Relaxed structures: P4/nmm ZrSiSe(001) on Fd-3m ZrMo2(100)

9 cells of ZrSiSe(001) on 4 of ZrMo2(100), with [010] along [011]; the film is strained by −0.9% and −0.9% in the plane and +1.4% along its normal. The learned potential PET-MAD placed the film on the substrate, for up to three pairs of terminations. DFT then relaxed up to 6 Å on each side of the interface, with the rest of the substrate held and the rest of the film rigid, and the same atoms of each slab alone.

The interface (56 Mo, 36 Se, 36 Si and 64 Zr atoms), relaxed in r2SCAN+rVV10:
192
Lattice="10.7296 0 0 0 10.7296 0 0 0 43.2" pbc="T T F"
Zr 0.044 2.687 7.075
Zr 5.409 2.687 7.075
Zr 0.044 8.051 7.075
Zr 5.409 8.051 7.075
Mo 2.69 1.247 7.843
Mo 8.054 1.247 7.843
Mo 2.701 4.118 7.843
Mo 8.066 4.118 7.843
Mo 2.69 6.612 7.843
Mo 8.054 6.612 7.843
Mo 2.701 9.483 7.843
Mo 8.066 9.483 7.843
Zr 0.014 0 8.727
Zr 5.379 0 8.727
Zr 0.014 5.365 8.727
Zr 5.379 5.365 8.727
Mo 4.031 2.682 9.647
Mo 9.396 2.682 9.647
Mo 4.031 8.047 9.647
Mo 9.396 8.047 9.647
Mo 1.35 2.682 9.659
Mo 6.715 2.682 9.659
Mo 1.35 8.047 9.659
Mo 6.715 8.047 9.659
Zr 2.687 0 10.588
Zr 8.052 0 10.588
Zr 2.687 5.365 10.588
Zr 8.052 5.365 10.588
Mo 0.001 1.332 11.518
Mo 5.366 1.332 11.518
Mo 0.001 4.025 11.517
Mo 5.365 4.025 11.517
Mo 0.001 6.697 11.518
Mo 5.366 6.697 11.518
Mo 0.001 9.39 11.517
Mo 5.365 9.39 11.517
Zr 2.682 2.682 12.467
Zr 8.047 2.682 12.467
Zr 2.682 8.047 12.467
Zr 8.047 8.047 12.467
Mo 1.341 0 13.416
Mo 4.024 0 13.416
Mo 6.706 0 13.416
Mo 9.388 0 13.416
Mo 1.341 5.365 13.416
Mo 4.024 5.365 13.416
Mo 6.706 5.365 13.416
Mo 9.388 5.365 13.416
Zr 5.364 2.693 14.345
Zr 5.364 8.046 14.334
Zr 10.729 2.688 14.361
Zr 0 8.051 14.357
Mo 2.669 1.348 15.32
Mo 8.057 1.347 15.32
Mo 2.67 4.037 15.304
Mo 8.056 4.036 15.304
Mo 2.681 6.705 15.305
Mo 8.044 6.705 15.304
Mo 2.678 9.408 15.299
Mo 8.049 9.408 15.299
Zr -0.001 0.001 16.246
Zr 5.363 0.006 16.152
Zr 5.362 5.384 16.214
Zr 10.727 5.401 16.246
Mo 1.309 2.706 17.244
Mo 3.971 2.692 17.153
Mo 6.755 2.691 17.152
Mo 9.413 2.705 17.243
Mo 4.024 8.049 17.182
Mo 6.702 8.049 17.183
Mo 1.373 8.069 17.177
Mo 9.353 8.068 17.175
Zr 2.681 0.009 18.192
Zr 8.045 0.008 18.191
Zr 2.683 5.422 18.196
Zr 8.04 5.42 18.194
Mo 5.362 4.092 18.782
Mo 5.364 1.203 18.854
Mo 0.001 4.256 18.923
Mo 5.362 9.522 18.863
Mo 5.362 6.641 19.043
Mo 10.722 6.778 19.011
Mo -0.001 9.454 18.989
Mo 10.728 1.191 19.055
Se 1.822 1.274 20.915
Se 8.902 1.274 20.914
Se 1.784 4.865 20.881
Se 8.942 4.865 20.878
Se 1.707 8.473 20.858
Se 9.016 8.472 20.857
Se 5.362 8.398 21.102
Se 5.362 4.906 21.169
Se 5.362 1.324 21.291
Zr 10.727 3.061 22.073
Zr 3.51 6.667 22.134
Zr 7.215 6.667 22.134
Zr 10.727 6.669 22.144
Zr 3.534 10.225 22.137
Zr 7.19 10.225 22.137
Zr 10.727 10.254 22.134
Zr 3.54 3.108 22.156
Zr 7.184 3.108 22.156
Si 10.727 4.872 24.249
Si 5.362 6.668 24.25
Si 3.562 1.299 24.264
Si 7.162 1.299 24.264
Si 10.727 1.304 24.255
Si 1.767 3.09 24.252
Si 5.362 3.1 24.272
Si 8.957 3.09 24.252
Si 3.561 4.887 24.261
Si 7.163 4.887 24.261
Si 1.77 6.667 24.266
Si 8.954 6.667 24.266
Si 3.561 8.452 24.254
Si 7.163 8.451 24.254
Si 10.727 8.457 24.265
Si 1.775 10.241 24.263
Si 5.362 10.235 24.26
Si 8.948 10.241 24.263
Zr 1.786 1.301 26.421
Zr 5.362 1.301 26.421
Zr 8.939 1.301 26.421
Zr 1.786 4.878 26.421
Zr 5.362 4.878 26.421
Zr 8.939 4.878 26.421
Zr 1.786 8.454 26.421
Zr 5.362 8.454 26.421
Zr 8.939 8.454 26.421
Se 3.574 3.09 27.477
Se 7.15 3.09 27.477
Se 10.727 3.09 27.477
Se 3.574 6.666 27.477
Se 7.15 6.666 27.477
Se 10.727 6.666 27.477
Se 3.574 10.243 27.477
Se 7.15 10.243 27.477
Se 10.727 10.243 27.477
Se 1.785 1.302 29.698
Se 5.362 1.302 29.698
Se 8.938 1.302 29.698
Se 1.785 4.879 29.698
Se 5.362 4.879 29.698
Se 8.938 4.879 29.698
Se 1.785 8.455 29.698
Se 5.362 8.455 29.698
Se 8.938 8.455 29.698
Zr 3.573 3.09 30.753
Zr 7.15 3.09 30.753
Zr 10.727 3.09 30.753
Zr 3.573 6.667 30.753
Zr 7.15 6.667 30.753
Zr 10.727 6.667 30.753
Zr 3.573 10.243 30.753
Zr 7.15 10.243 30.753
Zr 10.727 10.243 30.753
Si 3.573 1.3 32.91
Si 7.149 1.3 32.91
Si 10.726 1.3 32.91
Si 1.784 3.089 32.911
Si 5.361 3.089 32.911
Si 8.938 3.089 32.911
Si 3.573 4.877 32.91
Si 7.149 4.877 32.91
Si 10.726 4.877 32.91
Si 1.784 6.665 32.911
Si 5.361 6.665 32.911
Si 8.938 6.665 32.911
Si 3.573 8.453 32.91
Si 7.149 8.453 32.91
Si 10.726 8.453 32.91
Si 1.784 10.242 32.911
Si 5.361 10.242 32.911
Si 8.938 10.242 32.911
Zr 1.788 1.3 35.059
Zr 5.364 1.3 35.059
Zr 8.941 1.3 35.059
Zr 1.788 4.876 35.059
Zr 5.364 4.876 35.059
Zr 8.941 4.876 35.059
Zr 1.788 8.453 35.059
Zr 5.364 8.453 35.059
Zr 8.941 8.453 35.059
Se 0 3.088 36.208
Se 3.577 3.088 36.208
Se 7.153 3.088 36.208
Se 0 6.665 36.208
Se 3.577 6.665 36.208
Se 7.153 6.665 36.208
Se 0 10.241 36.208
Se 3.577 10.241 36.208
Se 7.153 10.241 36.208

The strained slab of P4/nmm ZrSiSe(001) alone (36 Se, 36 Si and 36 Zr atoms), relaxed in r2SCAN+rVV10:
108
Lattice="10.7296 0 0 0 10.7296 0 0 0 28.8" pbc="T T F"
Se 1.783 1.333 6.788
Se 5.36 1.333 6.788
Se 8.936 1.333 6.788
Se 1.783 4.91 6.788
Se 5.36 4.91 6.788
Se 8.936 4.91 6.788
Se 1.783 8.486 6.788
Se 5.36 8.486 6.788
Se 8.936 8.486 6.788
Zr 3.572 3.121 7.92
Zr 7.148 3.121 7.92
Zr 10.725 3.121 7.92
Zr 3.572 6.698 7.92
Zr 7.148 6.698 7.92
Zr 10.725 6.698 7.92
Zr 3.572 10.274 7.92
Zr 7.148 10.274 7.92
Zr 10.725 10.274 7.92
Si 3.572 1.333 10.078
Si 7.149 1.333 10.078
Si 10.725 1.333 10.078
Si 1.783 3.121 10.078
Si 5.36 3.121 10.078
Si 8.937 3.121 10.078
Si 3.572 4.909 10.078
Si 7.149 4.909 10.078
Si 10.725 4.909 10.078
Si 1.783 6.697 10.078
Si 5.36 6.697 10.078
Si 8.937 6.697 10.078
Si 3.572 8.486 10.078
Si 7.149 8.486 10.078
Si 10.725 8.486 10.078
Si 1.783 10.274 10.078
Si 5.36 10.274 10.078
Si 8.937 10.274 10.078
Zr 1.784 1.332 12.237
Zr 5.361 1.332 12.237
Zr 8.937 1.332 12.237
Zr 1.784 4.909 12.237
Zr 5.361 4.909 12.237
Zr 8.937 4.909 12.237
Zr 1.784 8.485 12.237
Zr 5.361 8.485 12.237
Zr 8.937 8.485 12.237
Se 3.572 3.121 13.292
Se 7.149 3.121 13.292
Se 10.726 3.121 13.292
Se 3.572 6.697 13.292
Se 7.149 6.697 13.292
Se 10.726 6.697 13.292
Se 3.572 10.274 13.292
Se 7.149 10.274 13.292
Se 10.726 10.274 13.292
Se 1.784 1.333 15.513
Se 5.361 1.333 15.513
Se 8.937 1.333 15.513
Se 1.784 4.91 15.513
Se 5.361 4.91 15.513
Se 8.937 4.91 15.513
Se 1.784 8.486 15.513
Se 5.361 8.486 15.513
Se 8.937 8.486 15.513
Zr 3.572 3.121 16.569
Zr 7.149 3.121 16.569
Zr 10.725 3.121 16.569
Zr 3.572 6.698 16.569
Zr 7.149 6.698 16.569
Zr 10.725 6.698 16.569
Zr 3.572 10.274 16.569
Zr 7.149 10.274 16.569
Zr 10.725 10.274 16.569
Si 3.572 1.331 18.726
Si 7.148 1.331 18.726
Si 10.725 1.331 18.726
Si 1.783 3.12 18.727
Si 5.36 3.12 18.727
Si 8.936 3.12 18.727
Si 3.572 4.907 18.726
Si 7.148 4.907 18.726
Si 10.725 4.907 18.726
Si 1.783 6.696 18.727
Si 5.36 6.696 18.727
Si 8.936 6.696 18.727
Si 3.572 8.484 18.726
Si 7.148 8.484 18.726
Si 10.725 8.484 18.726
Si 1.783 10.273 18.727
Si 5.36 10.273 18.727
Si 8.936 10.273 18.727
Zr 1.787 1.331 20.875
Zr 5.363 1.331 20.875
Zr 8.94 1.331 20.875
Zr 1.787 4.907 20.875
Zr 5.363 4.907 20.875
Zr 8.94 4.907 20.875
Zr 1.787 8.484 20.875
Zr 5.363 8.484 20.875
Zr 8.94 8.484 20.875
Se -0.001 3.119 22.023
Se 3.575 3.119 22.023
Se 7.152 3.119 22.023
Se -0.001 6.696 22.023
Se 3.575 6.696 22.023
Se 7.152 6.696 22.023
Se -0.001 10.272 22.023
Se 3.575 10.272 22.023
Se 7.152 10.272 22.023

The interface (56 Mo, 36 Se, 36 Si and 64 Zr atoms), relaxed in r2SCAN+rVV10:
192
Lattice="10.7296 0 0 0 10.7296 0 0 0 43.2" pbc="T T F"
Mo 2.683 1.156 7.168
Mo 8.048 1.156 7.168
Mo 2.69 4.184 7.171
Mo 8.054 4.184 7.171
Mo 2.683 6.521 7.168
Mo 8.048 6.521 7.168
Mo 2.69 9.549 7.171
Mo 8.054 9.549 7.171
Zr 0.006 0.001 7.989
Zr 5.37 0.001 7.989
Zr 0.006 5.365 7.989
Zr 5.37 5.365 7.989
Mo 1.35 2.686 8.862
Mo 4.032 2.683 8.862
Mo 6.715 2.686 8.862
Mo 9.397 2.683 8.862
Mo 4.032 8.048 8.862
Mo 9.397 8.048 8.862
Mo 1.35 8.051 8.862
Mo 6.715 8.051 8.862
Zr 2.689 0.001 9.862
Zr 8.053 0.001 9.862
Zr 2.689 5.366 9.862
Zr 8.053 5.366 9.862
Mo 0.004 1.341 10.745
Mo 5.369 1.341 10.745
Mo 0.004 6.706 10.745
Mo 5.369 6.706 10.745
Mo 0.004 4.02 10.75
Mo 5.369 4.02 10.75
Mo 0.004 9.385 10.75
Mo 5.369 9.385 10.75
Zr 2.685 2.683 11.708
Zr 8.05 2.683 11.708
Zr 2.685 8.047 11.708
Zr 8.05 8.047 11.708
Mo 1.341 0 12.657
Mo 4.024 0 12.657
Mo 6.706 0 12.657
Mo 9.388 0 12.657
Mo 1.341 5.365 12.657
Mo 4.024 5.365 12.657
Mo 6.706 5.365 12.657
Mo 9.388 5.365 12.657
Zr 0 2.682 13.605
Zr 5.365 2.682 13.605
Zr 0 8.047 13.605
Zr 5.365 8.047 13.605
Mo 2.682 1.392 14.487
Mo 8.047 1.367 14.53
Mo 8.047 4.055 14.514
Mo 8.047 6.737 14.543
Mo 2.682 9.343 14.476
Mo 8.047 9.392 14.533
Mo 2.682 4.029 14.56
Mo 2.682 6.665 14.558
Zr 5.377 0.015 15.46
Zr 10.716 0.014 15.462
Zr 0.01 5.364 15.526
Zr 5.354 5.363 15.526
Mo 6.676 2.73 16.389
Mo 9.419 2.729 16.391
Mo 1.326 7.998 16.428
Mo 4.04 7.998 16.429
Mo 1.347 2.704 16.504
Mo 4.015 2.704 16.504
Mo 6.682 8.075 16.462
Mo 9.409 8.075 16.461
Zr 2.683 10.663 16.973
Zr 8.046 0.092 17.258
Zr 8.047 5.435 17.292
Zr 2.682 5.331 17.469
Mo 5.395 9.598 18.236
Mo 10.705 9.587 18.239
Mo 5.385 4.135 18.37
Mo 10.708 4.14 18.369
Mo 5.416 6.579 18.397
Mo 10.68 6.581 18.4
Mo 5.414 1.336 18.477
Mo 10.672 1.326 18.477
Zr 8.047 2.821 18.887
Zr 8.048 8.211 19.034
Zr 2.686 8.488 18.973
Zr 2.677 1.679 19.088
Se 6.271 10.308 20.694
Se 9.82 10.307 20.695
Se 6.175 3.218 20.802
Se 9.917 3.22 20.803
Se 2.681 6.741 20.912
Se 6.295 6.816 20.856
Se 9.797 6.816 20.857
Se 2.681 10.378 20.947
Se 2.681 3.301 21.065
Zr 0.867 1.412 22.042
Zr 4.495 1.412 22.042
Zr 8.046 1.393 22.007
Zr 0.848 5.045 22.045
Zr 4.514 5.045 22.045
Zr 8.046 5 22.03
Zr 0.86 8.586 22.017
Zr 4.503 8.586 22.018
Zr 8.045 8.607 22.108
Si 6.263 1.431 24.145
Si 9.828 1.431 24.145
Si 8.046 3.21 24.134
Si 2.681 8.589 24.148
Si 2.681 1.434 24.159
Si 0.886 3.221 24.156
Si 4.476 3.221 24.156
Si 2.681 5.016 24.154
Si 6.269 5.009 24.159
Si 9.823 5.009 24.159
Si 0.885 6.808 24.158
Si 4.478 6.807 24.158
Si 8.046 6.788 24.168
Si 6.25 8.589 24.171
Si 9.841 8.589 24.17
Si 0.887 10.373 24.154
Si 4.475 10.373 24.154
Si 8.046 10.392 24.16
Zr 2.681 3.223 26.318
Zr 6.258 3.223 26.318
Zr 9.834 3.223 26.318
Zr 2.681 6.8 26.318
Zr 6.258 6.8 26.318
Zr 9.834 6.8 26.318
Zr 2.681 10.376 26.318
Zr 6.258 10.376 26.318
Zr 9.834 10.376 26.318
Se 0.893 1.435 27.373
Se 4.469 1.435 27.373
Se 8.046 1.435 27.373
Se 0.893 5.012 27.373
Se 4.469 5.012 27.373
Se 8.046 5.012 27.373
Se 0.893 8.588 27.373
Se 4.469 8.588 27.373
Se 8.046 8.588 27.373
Se 2.681 3.224 29.594
Se 6.257 3.224 29.594
Se 9.834 3.224 29.594
Se 2.681 6.801 29.594
Se 6.257 6.801 29.594
Se 9.834 6.801 29.594
Se 2.681 10.377 29.594
Se 6.257 10.377 29.594
Se 9.834 10.377 29.594
Zr 0.893 1.435 30.65
Zr 4.469 1.435 30.65
Zr 8.046 1.435 30.65
Zr 0.893 5.012 30.65
Zr 4.469 5.012 30.65
Zr 8.046 5.012 30.65
Zr 0.893 8.589 30.65
Zr 4.469 8.589 30.65
Zr 8.046 8.589 30.65
Si 2.68 1.434 32.808
Si 6.257 1.434 32.808
Si 9.833 1.434 32.808
Si 0.892 3.222 32.806
Si 4.468 3.222 32.806
Si 8.045 3.222 32.806
Si 2.68 5.011 32.808
Si 6.257 5.011 32.808
Si 9.833 5.011 32.808
Si 0.892 6.798 32.806
Si 4.468 6.798 32.806
Si 8.045 6.798 32.806
Si 2.68 8.587 32.808
Si 6.257 8.587 32.808
Si 9.833 8.587 32.808
Si 0.892 10.375 32.806
Si 4.468 10.375 32.806
Si 8.045 10.375 32.806
Zr 2.683 3.222 34.956
Zr 6.26 3.222 34.956
Zr 9.836 3.222 34.956
Zr 2.683 6.798 34.956
Zr 6.26 6.798 34.956
Zr 9.836 6.798 34.956
Zr 2.683 10.375 34.956
Zr 6.26 10.375 34.956
Zr 9.836 10.375 34.956
Se 0.896 1.434 36.104
Se 4.472 1.434 36.104
Se 8.049 1.434 36.104
Se 0.896 5.01 36.104
Se 4.472 5.01 36.104
Se 8.049 5.01 36.104
Se 0.896 8.587 36.104
Se 4.472 8.587 36.104
Se 8.049 8.587 36.104
